Relaxed structures from a DFT study of S at the (11-23)[1-100] symmetric tilt grain boundary in hcp Ru

They can include metastable forms and reference structures, such as a clean host or a free molecule. Learned potentials proposed many of the starting structures, and made any amorphous part.

A periodic cell (156 Ru and 1 S atoms), relaxed in r2SCAN with the first 21 atoms held:
157
Lattice="7.0255 -5.8839 0 7.0255 5.8839 0 0 0 26.038" pbc="T T T"
Ru 4.684 -3.165 0
Ru 9.367 -3.165 0
Ru 7.025 2.719 0
Ru 1.209 0.243 0.578
Ru 5.892 0.243 0.578
Ru 10.576 0.243 0.578
Ru 6.915 -2.147 1.208
Ru 4.573 3.737 1.208
Ru 9.257 3.737 1.208
Ru 6.079 -4.632 1.687
Ru 3.737 1.252 1.687
Ru 8.42 1.252 1.687
Ru 7.972 -4.632 24.351
Ru 5.631 1.252 24.351
Ru 10.314 1.252 24.351
Ru 7.135 -2.147 24.83
Ru 4.794 3.737 24.83
Ru 9.478 3.737 24.83
Ru 3.475 0.243 25.46
Ru 8.159 0.243 25.46
Ru 12.842 0.243 25.46
Ru 4.516 -1.3 2.024
Ru 9.199 -1.299 2.023
Ru 6.857 4.584 2.023
Ru 6.056 2.114 2.549
Ru 10.74 2.114 2.548
Ru 8.398 -3.772 2.55
Ru 2.167 -0.346 3.069
Ru 6.851 -0.347 3.069
Ru 11.533 -0.345 3.069
Ru 6.059 -2.803 3.583
Ru 3.717 3.082 3.58
Ru 8.401 3.082 3.58
Ru 6.859 -5.3 4.061
Ru 4.517 0.581 4.064
Ru 9.2 0.584 4.062
Ru 3.723 -1.899 4.524
Ru 8.407 -1.9 4.523
Ru 6.063 3.981 4.524
Ru 2.161 1.513 5.014
Ru 6.844 1.515 5.013
Ru 11.528 1.515 5.013
Ru 1.383 -0.962 5.509
Ru 6.068 -0.958 5.51
Ru 10.752 -0.959 5.508
Ru 6.854 -3.44 5.995
Ru 4.51 2.441 5.995
Ru 9.193 2.445 5.993
Ru 3.718 -0.04 6.487
Ru 8.402 -0.042 6.483
Ru 13.084 -0.041 6.483
Ru 4.51 -2.524 6.976
Ru 9.194 -2.53 6.97
Ru 6.847 3.363 6.967
Ru 10.745 0.886 7.45
Ru 1.384 0.875 7.455
Ru 6.063 0.88 7.462
Ru 2.16 -1.603 7.952
Ru 6.84 -1.59 7.957
Ru 11.525 -1.596 7.953
Ru 6.067 -4.061 8.432
Ru 3.72 1.817 8.448
Ru 8.399 1.807 8.436
Ru 4.508 -0.653 8.925
Ru 9.195 -0.668 8.908
Ru 6.861 5.213 8.904
Ru 8.404 -3.161 9.379
Ru 6.043 2.733 9.398
Ru 10.746 2.745 9.383
Ru 2.158 0.257 9.894
Ru 6.828 0.28 9.889
Ru 11.54 0.266 9.858
Ru 6.038 -2.19 10.428
Ru 10.763 -2.225 10.428
Ru 8.407 3.68 10.434
Ru 6.848 -4.675 10.902
Ru 9.206 1.192 10.87
Ru 4.531 1.186 11.001
Ru 3.69 -1.305 11.342
Ru 8.386 -1.336 11.286
Ru 6.048 4.599 11.296
Ru 9.22 -3.865 11.761
Ru 4.534 -3.797 11.769
Ru 6.869 2.087 11.789
Ru 10.727 -0.362 12.222
Ru 1.22 -0.376 12.344
Ru 5.991 -0.366 12.429
Ru 6.839 -2.997 12.922
Ru 4.811 3.121 13.089
Ru 9.392 3.066 13.088
Ru 8.39 0.475 13.216
S 8.607 -1.75 13.481
Ru 3.464 -0.223 13.606
Ru 12.812 -0.239 13.636
Ru 9.558 -3.752 14.228
Ru 4.752 -3.708 14.25
Ru 7.095 2.361 14.259
Ru 5.594 -1.231 14.714
Ru 10.387 -1.15 14.714
Ru 8.029 4.716 14.712
Ru 7.177 -4.598 15.131
Ru 4.848 1.337 15.096
Ru 9.536 1.402 15.236
Ru 3.325 -2.071 15.615
Ru 5.615 3.847 15.633
Ru 7.951 -2.122 15.665
Ru 2.529 0.389 16.139
Ru 7.206 0.396 16.058
Ru 11.874 0.42 16.15
Ru 5.659 -3.036 16.635
Ru 10.349 -3.037 16.645
Ru 7.977 2.862 16.674
Ru 4.865 -0.56 17.118
Ru 9.536 -0.557 17.117
Ru 7.198 5.334 17.125
Ru 7.986 -3.954 17.59
Ru 5.652 1.916 17.578
Ru 10.331 1.928 17.644
Ru 2.528 -1.497 18.09
Ru 7.202 -1.483 18.094
Ru 11.89 -1.497 18.096
Ru 3.301 0.964 18.573
Ru 7.973 0.968 18.555
Ru 12.667 0.971 18.586
Ru 4.867 -2.432 19.07
Ru 9.548 -2.441 19.066
Ru 7.193 3.441 19.075
Ru 5.647 0.04 19.548
Ru 0.968 0.032 19.552
Ru 10.329 0.039 19.556
Ru 7.203 -3.372 20.04
Ru 4.856 2.513 20.036
Ru 9.532 2.51 20.05
Ru 3.298 -0.896 20.532
Ru 7.983 -0.899 20.528
Ru 12.664 -0.889 20.531
Ru 2.527 1.574 21.024
Ru 7.21 1.571 21.023
Ru 11.891 1.574 21.028
Ru 5.644 -1.846 21.518
Ru 10.329 -1.85 21.517
Ru 7.984 4.039 21.522
Ru 7.193 -5.251 21.972
Ru 4.852 0.631 21.972
Ru 9.534 0.63 21.973
Ru 3.308 -2.766 22.459
Ru 7.993 -2.768 22.454
Ru 5.652 3.115 22.455
Ru 2.522 -0.317 22.969
Ru 7.205 -0.318 22.97
Ru 11.89 -0.317 22.969
Ru 5.649 -3.744 23.49
Ru 3.307 2.138 23.489
Ru 7.991 2.139 23.489
Ru 4.855 -1.283 24.021
Ru 9.538 -1.284 24.021
Ru 7.197 4.599 24.023

A periodic cell (156 Ru and 1 S atoms), relaxed in r2SCAN with the first 21 atoms held:
157
Lattice="7.0255 -5.8839 0 7.0255 5.8839 0 0 0 26.038" pbc="T T T"
Ru 4.684 -3.165 0
Ru 9.367 -3.165 0
Ru 7.025 2.719 0
Ru 1.209 0.243 0.578
Ru 5.892 0.243 0.578
Ru 10.576 0.243 0.578
Ru 6.915 -2.147 1.208
Ru 4.573 3.737 1.208
Ru 9.257 3.737 1.208
Ru 6.079 -4.632 1.687
Ru 3.737 1.252 1.687
Ru 8.42 1.252 1.687
Ru 7.972 -4.632 24.351
Ru 5.631 1.252 24.351
Ru 10.314 1.252 24.351
Ru 7.135 -2.147 24.83
Ru 4.794 3.737 24.83
Ru 9.478 3.737 24.83
Ru 3.475 0.243 25.46
Ru 8.159 0.243 25.46
Ru 12.842 0.243 25.46
Ru 4.515 -1.294 2.02
Ru 9.198 -1.291 2.019
Ru 6.857 4.591 2.021
Ru 8.401 -3.759 2.546
Ru 6.06 2.125 2.546
Ru 10.742 2.123 2.548
Ru 2.166 -0.333 3.067
Ru 6.849 -0.334 3.069
Ru 11.534 -0.333 3.068
Ru 6.06 -2.79 3.58
Ru 3.719 3.097 3.579
Ru 8.403 3.094 3.582
Ru 6.863 -5.282 4.061
Ru 4.52 0.603 4.061
Ru 9.203 0.601 4.065
Ru 3.727 -1.879 4.519
Ru 8.408 -1.878 4.518
Ru 6.071 4.007 4.519
Ru 2.163 1.542 5.007
Ru 6.848 1.535 5.012
Ru 11.529 1.535 5.014
Ru 1.391 -0.932 5.505
Ru 6.07 -0.935 5.51
Ru 10.758 -0.934 5.508
Ru 6.855 -3.41 5.993
Ru 4.518 2.472 5.984
Ru 9.203 2.468 5.995
Ru 3.724 -0.014 6.476
Ru 8.406 -0.008 6.491
Ru 13.088 -0.009 6.48
Ru 4.514 -2.502 6.972
Ru 9.187 -2.474 6.96
Ru 6.861 3.395 6.965
Ru 1.386 0.925 7.454
Ru 6.075 0.92 7.454
Ru 10.757 0.913 7.46
Ru 6.843 -1.557 7.951
Ru 11.535 -1.555 7.958
Ru 2.164 -1.548 7.954
Ru 6.067 -4.03 8.447
Ru 3.71 1.871 8.392
Ru 8.421 1.861 8.433
Ru 4.511 -0.625 8.894
Ru 9.212 -0.624 8.928
Ru 6.865 5.274 8.901
Ru 3.724 -3.103 9.413
Ru 8.397 -3.104 9.378
Ru 6.093 2.795 9.367
Ru 2.167 0.315 9.884
Ru 6.881 0.315 9.893
Ru 11.525 0.314 9.912
Ru 6.062 -2.165 10.436
Ru 10.744 -2.128 10.43
Ru 8.406 3.744 10.432
Ru 4.585 1.234 10.719
Ru 6.872 -4.637 10.948
Ru 9.196 1.269 10.941
Ru 3.711 -1.284 11.296
Ru 8.382 -1.243 11.333
Ru 6.064 4.629 11.3
Ru 4.583 -3.769 11.802
Ru 9.185 -3.72 11.758
Ru 6.933 2.135 11.794
Ru 5.954 -0.36 12.338
Ru 1.256 -0.346 12.327
Ru 10.596 -0.224 12.47
S 4.184 1.292 12.85
Ru 7.031 -2.801 13.025
Ru 9.405 3.055 13.075
Ru 4.82 3.374 13.194
Ru 12.96 -0.033 13.494
Ru 8.143 -0.268 13.64
Ru 3.326 -0.49 13.803
Ru 9.421 -3.733 14.249
Ru 7.158 2.172 14.238
Ru 4.779 -3.709 14.252
Ru 5.663 -1.26 14.735
Ru 7.981 4.655 14.691
Ru 10.283 -1.219 14.764
Ru 9.524 1.272 15.101
Ru 7.195 -4.546 15.172
Ru 4.861 1.266 15.154
Ru 8 -2.109 15.611
Ru 3.295 -2.178 15.689
Ru 5.654 3.761 15.656
Ru 7.193 0.346 16.126
Ru 11.889 0.338 16.102
Ru 2.49 0.327 16.169
Ru 10.321 -3.09 16.649
Ru 7.99 2.798 16.643
Ru 5.636 -3.077 16.662
Ru 4.852 -0.597 17.124
Ru 9.527 -0.605 17.144
Ru 7.194 5.29 17.115
Ru 7.98 -3.994 17.623
Ru 5.638 1.894 17.595
Ru 10.323 1.859 17.61
Ru 2.516 -1.54 18.108
Ru 7.2 -1.526 18.089
Ru 11.877 -1.538 18.095
Ru 3.292 0.93 18.585
Ru 7.971 0.936 18.574
Ru 12.66 0.924 18.57
Ru 4.848 -2.483 19.078
Ru 9.538 -2.472 19.073
Ru 7.192 3.414 19.066
Ru 0.957 0.006 19.555
Ru 5.641 0 19.554
Ru 10.326 0.005 19.563
Ru 7.19 -3.4 20.046
Ru 4.854 2.482 20.044
Ru 9.531 2.48 20.049
Ru 3.294 -0.922 20.534
Ru 7.976 -0.921 20.533
Ru 12.661 -0.923 20.532
Ru 2.519 1.547 21.029
Ru 11.888 1.548 21.027
Ru 7.203 1.55 21.026
Ru 5.64 -1.868 21.521
Ru 10.323 -1.868 21.52
Ru 7.981 4.014 21.518
Ru 7.189 -5.274 21.974
Ru 4.847 0.612 21.974
Ru 9.53 0.61 21.978
Ru 7.989 -2.783 22.459
Ru 5.647 3.101 22.457
Ru 10.332 3.099 22.459
Ru 2.519 -0.331 22.97
Ru 7.202 -0.329 22.97
Ru 11.886 -0.329 22.971
Ru 5.649 -3.755 23.491
Ru 3.308 2.129 23.492
Ru 7.991 2.129 23.492
Ru 4.853 -1.291 24.022
Ru 9.537 -1.291 24.021
Ru 7.195 4.594 24.02

A periodic cell (156 Ru and 1 S atoms), relaxed in r2SCAN with the first 21 atoms held:
157
Lattice="7.0255 -5.8839 0 7.0255 5.8839 0 0 0 26.038" pbc="T T T"
Ru 4.684 -3.165 0
Ru 9.367 -3.165 0
Ru 7.025 2.719 0
Ru 1.209 0.243 0.578
Ru 5.892 0.243 0.578
Ru 10.576 0.243 0.578
Ru 6.915 -2.147 1.208
Ru 4.573 3.737 1.208
Ru 9.257 3.737 1.208
Ru 6.079 -4.632 1.687
Ru 3.737 1.252 1.687
Ru 8.42 1.252 1.687
Ru 7.972 -4.632 24.351
Ru 5.631 1.252 24.351
Ru 10.314 1.252 24.351
Ru 7.135 -2.147 24.83
Ru 4.794 3.737 24.83
Ru 9.478 3.737 24.83
Ru 3.475 0.243 25.46
Ru 8.159 0.243 25.46
Ru 12.842 0.243 25.46
Ru 4.515 -1.287 2.02
Ru 9.198 -1.287 2.018
Ru 6.857 4.595 2.02
Ru 8.403 -3.752 2.546
Ru 6.061 2.133 2.547
Ru 10.745 2.132 2.546
Ru 2.166 -0.326 3.069
Ru 6.85 -0.324 3.066
Ru 11.534 -0.324 3.067
Ru 6.064 -2.777 3.58
Ru 3.721 3.106 3.581
Ru 8.403 3.105 3.579
Ru 6.863 -5.266 4.063
Ru 4.521 0.617 4.065
Ru 9.206 0.617 4.061
Ru 3.729 -1.862 4.519
Ru 8.414 -1.861 4.517
Ru 6.071 4.022 4.519
Ru 2.165 1.555 5.01
Ru 6.848 1.556 5.013
Ru 11.533 1.558 5.011
Ru 1.391 -0.914 5.508
Ru 6.076 -0.912 5.506
Ru 10.761 -0.911 5.507
Ru 6.857 -3.39 5.991
Ru 4.522 2.495 5.994
Ru 9.204 2.494 5.99
Ru 3.726 0.018 6.485
Ru 8.409 0.018 6.476
Ru 13.095 0.011 6.483
Ru 4.512 -2.452 6.968
Ru 9.201 -2.458 6.963
Ru 6.86 3.412 6.967
Ru 1.392 0.946 7.455
Ru 6.078 0.939 7.467
Ru 10.761 0.95 7.463
Ru 2.164 -1.523 7.939
Ru 6.859 -1.525 7.944
Ru 11.536 -1.511 7.957
Ru 6.064 -3.975 8.425
Ru 3.734 1.902 8.42
Ru 8.412 1.875 8.435
Ru 4.52 -0.578 8.918
Ru 9.209 -0.585 8.899
Ru 6.856 5.303 8.911
Ru 3.722 -3.07 9.389
Ru 8.429 -3.06 9.378
Ru 6.074 2.825 9.394
Ru 2.201 0.354 9.875
Ru 6.845 0.357 9.935
Ru 11.541 0.359 9.916
Ru 6.061 -2.101 10.385
Ru 10.735 -2.093 10.445
Ru 8.415 3.734 10.38
Ru 6.884 -4.592 10.832
Ru 4.507 1.345 10.883
Ru 9.21 1.294 10.929
Ru 3.737 -1.212 11.33
Ru 8.441 -1.211 11.29
Ru 6.052 4.641 11.313
Ru 4.549 -3.676 11.783
Ru 9.289 -3.689 11.822
Ru 6.939 2.179 11.793
Ru 1.388 -0.422 12.245
Ru 10.592 -0.256 12.384
Ru 5.795 -0.063 12.531
Ru 6.915 -2.536 12.878
Ru 9.324 3.077 12.961
S 7.092 -4.742 13.085
Ru 4.709 3.072 13.054
Ru 8.137 -0.243 13.597
Ru 3.422 -0.377 13.721
Ru 12.689 -0.449 13.79
Ru 4.755 -3.77 14.239
Ru 9.507 -3.759 14.245
Ru 7.116 2.095 14.243
Ru 5.646 -1.267 14.739
Ru 10.325 -1.276 14.708
Ru 7.99 4.583 14.733
Ru 4.82 1.223 15.085
Ru 9.534 1.249 15.109
Ru 7.141 -4.67 15.285
Ru 3.297 -2.16 15.609
Ru 7.977 -2.158 15.611
Ru 5.631 3.676 15.641
Ru 2.501 0.299 16.147
Ru 7.198 0.296 16.136
Ru 11.839 0.293 16.169
Ru 7.977 2.767 16.629
Ru 5.613 -3.116 16.664
Ru 3.294 2.76 16.65
Ru 4.836 -0.63 17.139
Ru 9.512 -0.638 17.11
Ru 7.189 5.249 17.138
Ru 7.991 -4.025 17.642
Ru 5.629 1.83 17.597
Ru 10.304 1.845 17.608
Ru 2.51 -1.562 18.088
Ru 7.189 -1.573 18.084
Ru 11.88 -1.576 18.098
Ru 3.289 0.908 18.582
Ru 7.971 0.897 18.579
Ru 12.652 0.902 18.587
Ru 4.842 -2.503 19.073
Ru 9.539 -2.492 19.074
Ru 7.187 3.367 19.068
Ru 0.953 -0.025 19.562
Ru 5.64 -0.023 19.56
Ru 10.32 -0.02 19.55
Ru 4.847 2.46 20.047
Ru 9.526 2.459 20.043
Ru 7.186 -3.425 20.054
Ru 3.289 -0.943 20.534
Ru 7.973 -0.946 20.532
Ru 12.66 -0.946 20.531
Ru 2.516 1.532 21.029
Ru 7.201 1.526 21.025
Ru 11.882 1.525 21.027
Ru 5.635 -1.885 21.519
Ru 10.323 -1.885 21.52
Ru 7.98 3.997 21.52
Ru 7.186 -5.289 21.978
Ru 4.845 0.594 21.979
Ru 9.528 0.594 21.975
Ru 7.987 -2.793 22.46
Ru 5.647 3.088 22.459
Ru 10.329 3.09 22.457
Ru 2.515 -0.339 22.97
Ru 7.2 -0.339 22.97
Ru 11.883 -0.34 22.97
Ru 5.65 -3.763 23.492
Ru 3.309 2.12 23.492
Ru 7.992 2.119 23.49
Ru 4.852 -1.296 24.02
Ru 9.536 -1.295 24.02
Ru 7.194 4.587 24.02

A periodic cell (155 Ru and 1 S atoms), relaxed in r2SCAN with the first 21 atoms held:
156
Lattice="7.0255 -5.8839 0 7.0255 5.8839 0 0 0 26.038" pbc="T T T"
Ru 4.684 -3.165 0
Ru 9.367 -3.165 0
Ru 7.025 2.719 0
Ru 1.209 0.243 0.578
Ru 5.892 0.243 0.578
Ru 10.576 0.243 0.578
Ru 6.915 -2.147 1.208
Ru 4.573 3.737 1.208
Ru 9.257 3.737 1.208
Ru 6.079 -4.632 1.687
Ru 3.737 1.252 1.687
Ru 8.42 1.252 1.687
Ru 7.972 -4.632 24.351
Ru 5.631 1.252 24.351
Ru 10.314 1.252 24.351
Ru 7.135 -2.147 24.83
Ru 4.794 3.737 24.83
Ru 9.478 3.737 24.83
Ru 3.475 0.243 25.46
Ru 8.159 0.243 25.46
Ru 12.842 0.243 25.46
Ru 4.523 -1.299 2.041
Ru 9.207 -1.299 2.04
Ru 6.863 4.586 2.038
Ru 8.403 -3.766 2.56
Ru 6.061 2.118 2.562
Ru 10.745 2.118 2.56
Ru 2.177 -0.344 3.083
Ru 6.86 -0.345 3.084
Ru 11.543 -0.344 3.084
Ru 6.072 -2.801 3.601
Ru 3.731 3.085 3.599
Ru 8.413 3.084 3.596
Ru 6.87 -5.29 4.078
Ru 4.532 0.588 4.081
Ru 9.214 0.589 4.081
Ru 3.737 -1.896 4.548
Ru 8.422 -1.897 4.548
Ru 6.08 3.987 4.548
Ru 2.181 1.517 5.035
Ru 6.863 1.518 5.038
Ru 11.545 1.522 5.038
Ru 6.089 -0.952 5.537
Ru 10.773 -0.951 5.532
Ru 1.402 -0.947 5.53
Ru 6.873 -3.43 6.025
Ru 4.531 2.446 6.028
Ru 9.218 2.453 6.021
Ru 3.744 -0.03 6.518
Ru 8.428 -0.031 6.516
Ru 13.11 -0.033 6.519
Ru 4.534 -2.509 7.009
Ru 9.218 -2.514 7.005
Ru 6.879 3.372 7.007
Ru 1.411 0.89 7.484
Ru 6.094 0.893 7.499
Ru 10.775 0.889 7.492
Ru 2.187 -1.588 7.99
Ru 6.87 -1.577 7.996
Ru 11.556 -1.588 7.989
Ru 6.092 -4.041 8.491
Ru 3.759 1.831 8.484
Ru 8.445 1.826 8.476
Ru 6.888 5.239 8.945
Ru 9.235 -0.659 8.951
Ru 4.55 -0.649 8.957
Ru 8.434 -3.151 9.432
Ru 3.746 -3.133 9.442
Ru 6.092 2.735 9.444
Ru 2.199 0.284 9.91
Ru 6.906 0.305 9.929
Ru 11.557 0.285 9.911
Ru 6.106 -2.168 10.515
Ru 10.776 -2.211 10.475
Ru 8.427 3.711 10.469
Ru 6.873 -4.647 10.989
Ru 9.217 1.227 11.012
Ru 4.629 1.204 11.075
Ru 8.524 -1.359 11.338
Ru 6.054 4.613 11.333
Ru 3.703 -1.293 11.359
Ru 4.592 -3.812 11.818
Ru 9.312 -3.828 11.82
Ru 6.983 2.143 11.82
S 5.768 -0.559 12.284
Ru 1.252 -0.337 12.321
Ru 10.631 -0.31 12.405
Ru 4.693 3.124 13.034
Ru 9.374 3.101 13.046
Ru 7.091 -2.818 13.07
Ru 7.925 -0.183 13.457
Ru 12.872 -0.201 13.591
Ru 3.299 -0.245 13.743
Ru 4.757 -3.704 14.217
Ru 9.43 -3.686 14.245
Ru 7.083 2.255 14.245
Ru 5.609 -1.18 14.575
Ru 10.244 -1.209 14.667
Ru 7.994 4.705 14.69
Ru 9.459 1.292 15.012
Ru 7.16 -4.54 15.091
Ru 4.805 1.342 15.092
Ru 3.267 -2.122 15.574
Ru 7.94 -2.08 15.556
Ru 5.58 3.802 15.568
Ru 2.477 0.372 16.141
Ru 7.152 0.383 16.061
Ru 11.837 0.364 16.079
Ru 5.613 -3.042 16.596
Ru 10.294 -3.044 16.619
Ru 7.967 2.831 16.604
Ru 4.83 -0.577 17.064
Ru 9.495 -0.575 17.083
Ru 7.154 5.31 17.091
Ru 7.947 -3.965 17.568
Ru 5.61 1.909 17.553
Ru 10.29 1.899 17.552
Ru 7.173 -1.506 18.046
Ru 2.499 -1.515 18.054
Ru 11.857 -1.507 18.052
Ru 3.276 0.953 18.548
Ru 7.949 0.957 18.533
Ru 12.633 0.959 18.533
Ru 4.83 -2.454 19.028
Ru 9.514 -2.451 19.039
Ru 7.173 3.433 19.031
Ru 0.939 0.028 19.524
Ru 5.62 0.027 19.519
Ru 10.302 0.029 19.522
Ru 7.175 -3.38 20.014
Ru 4.835 2.504 20.017
Ru 9.517 2.498 20.013
Ru 3.277 -0.907 20.503
Ru 7.959 -0.904 20.505
Ru 12.645 -0.905 20.505
Ru 2.506 1.563 21.004
Ru 7.189 1.562 20.998
Ru 11.874 1.562 20.999
Ru 5.627 -1.855 21.491
Ru 10.312 -1.854 21.496
Ru 7.97 4.027 21.492
Ru 7.18 -5.259 21.955
Ru 4.838 0.624 21.955
Ru 9.521 0.623 21.955
Ru 7.979 -2.772 22.439
Ru 5.638 3.112 22.439
Ru 10.321 3.11 22.439
Ru 2.51 -0.322 22.956
Ru 7.193 -0.321 22.957
Ru 11.878 -0.321 22.956
Ru 5.645 -3.748 23.476
Ru 3.303 2.135 23.479
Ru 7.986 2.136 23.478
Ru 4.846 -1.287 24.004
Ru 9.53 -1.286 24.005
Ru 7.189 4.598 24.004

A periodic cell (155 Ru and 1 S atoms), relaxed in r2SCAN with the first 21 atoms held:
156
Lattice="7.0255 -5.8839 0 7.0255 5.8839 0 0 0 26.038" pbc="T T T"
Ru 4.684 -3.165 0
Ru 9.367 -3.165 0
Ru 7.025 2.719 0
Ru 1.209 0.243 0.578
Ru 5.892 0.243 0.578
Ru 10.576 0.243 0.578
Ru 6.915 -2.147 1.208
Ru 4.573 3.737 1.208
Ru 9.257 3.737 1.208
Ru 6.079 -4.632 1.687
Ru 3.737 1.252 1.687
Ru 8.42 1.252 1.687
Ru 7.972 -4.632 24.351
Ru 5.631 1.252 24.351
Ru 10.314 1.252 24.351
Ru 7.135 -2.147 24.83
Ru 4.794 3.737 24.83
Ru 9.478 3.737 24.83
Ru 3.475 0.243 25.46
Ru 8.159 0.243 25.46
Ru 12.842 0.243 25.46
Ru 4.514 -1.289 2.036
Ru 9.197 -1.288 2.038
Ru 6.856 4.596 2.034
Ru 8.397 -3.754 2.562
Ru 6.055 2.13 2.562
Ru 10.738 2.131 2.562
Ru 2.158 -0.327 3.084
Ru 6.845 -0.327 3.083
Ru 11.525 -0.327 3.084
Ru 6.052 -2.78 3.597
Ru 3.711 3.104 3.6
Ru 8.394 3.108 3.598
Ru 6.848 -5.27 4.085
Ru 4.507 0.616 4.084
Ru 9.193 0.614 4.085
Ru 3.713 -1.864 4.546
Ru 8.397 -1.867 4.547
Ru 6.054 4.015 4.545
Ru 2.148 1.552 5.038
Ru 6.833 1.555 5.035
Ru 11.516 1.551 5.038
Ru 1.373 -0.915 5.536
Ru 6.055 -0.915 5.534
Ru 10.738 -0.92 5.541
Ru 6.835 -3.392 6.025
Ru 4.495 2.495 6.03
Ru 9.176 2.485 6.029
Ru 3.701 0.018 6.515
Ru 8.385 0.007 6.515
Ru 13.07 0.011 6.517
Ru 4.494 -2.463 7.006
Ru 9.176 -2.465 7.012
Ru 6.83 3.414 7.005
Ru 1.362 0.946 7.496
Ru 6.044 0.934 7.493
Ru 10.733 0.944 7.499
Ru 2.134 -1.514 7.999
Ru 6.82 -1.534 7.987
Ru 11.494 -1.524 7.996
Ru 6.042 -4.002 8.485
Ru 3.701 1.885 8.497
Ru 8.379 1.892 8.482
Ru 9.171 -0.591 8.943
Ru 4.491 -0.593 8.953
Ru 6.837 5.295 8.952
Ru 3.691 -3.075 9.416
Ru 6.018 2.808 9.43
Ru 8.365 -3.075 9.478
Ru 2.151 0.323 9.943
Ru 6.79 0.354 9.934
Ru 11.528 0.338 9.958
Ru 6.02 -2.119 10.489
Ru 10.675 -2.107 10.527
Ru 8.382 3.769 10.464
Ru 6.725 -4.624 10.972
Ru 4.47 1.31 11.027
Ru 9.193 1.321 10.972
Ru 8.314 -1.138 11.307
Ru 6.045 4.63 11.348
Ru 3.7 -1.237 11.354
S 9.304 -3.782 11.651
Ru 4.497 -3.714 11.824
Ru 6.914 2.155 11.802
Ru 1.22 -0.178 12.448
Ru 5.9 -0.237 12.424
Ru 10.564 -0.241 12.421
Ru 7.128 -2.758 13.027
Ru 9.305 3.155 12.991
Ru 4.845 3.164 13.153
Ru 8.151 -0.27 13.647
Ru 12.851 -0.266 13.614
Ru 3.498 -0.353 13.664
Ru 2.518 2.097 14.006
Ru 4.844 -3.751 14.211
Ru 7.164 2.132 14.246
Ru 5.707 -1.294 14.682
Ru 10.347 -1.264 14.686
Ru 7.997 4.632 14.707
Ru 4.905 1.233 15.047
Ru 7.22 -4.62 15.055
Ru 9.576 1.263 15.05
Ru 8.059 -2.179 15.541
Ru 3.334 -2.154 15.574
Ru 5.677 3.73 15.608
Ru 2.538 0.318 16.073
Ru 7.228 0.303 16.105
Ru 11.91 0.318 16.1
Ru 5.675 -3.116 16.618
Ru 3.32 2.761 16.556
Ru 8.022 2.77 16.613
Ru 4.88 -0.632 17.087
Ru 9.563 -0.63 17.081
Ru 7.22 5.261 17.098
Ru 8.01 -4.027 17.55
Ru 5.66 1.848 17.552
Ru 10.352 1.853 17.561
Ru 2.543 -1.554 18.042
Ru 7.229 -1.564 18.043
Ru 11.901 -1.568 18.049
Ru 3.317 0.911 18.528
Ru 8.002 0.908 18.541
Ru 12.684 0.905 18.545
Ru 4.876 -2.492 19.035
Ru 9.562 -2.497 19.02
Ru 7.214 3.389 19.033
Ru 0.98 -0.012 19.525
Ru 5.664 -0.015 19.524
Ru 10.344 -0.011 19.526
Ru 7.213 -3.419 20.012
Ru 4.87 2.463 20.011
Ru 9.553 2.467 20.014
Ru 3.312 -0.937 20.501
Ru 7.996 -0.941 20.501
Ru 12.679 -0.94 20.504
Ru 2.536 1.533 20.995
Ru 7.217 1.531 20.999
Ru 11.9 1.532 21
Ru 5.655 -1.885 21.492
Ru 10.337 -1.883 21.488
Ru 7.995 4 21.49
Ru 7.202 -5.283 21.957
Ru 4.86 0.601 21.957
Ru 9.543 0.6 21.956
Ru 7.999 -2.793 22.439
Ru 5.656 3.092 22.44
Ru 10.341 3.095 22.441
Ru 2.523 -0.338 22.952
Ru 7.208 -0.339 22.954
Ru 11.89 -0.338 22.953
Ru 5.656 -3.761 23.475
Ru 3.314 2.121 23.476
Ru 7.997 2.122 23.476
Ru 4.853 -1.295 24.003
Ru 9.536 -1.296 24.002
Ru 7.195 4.589 24.004
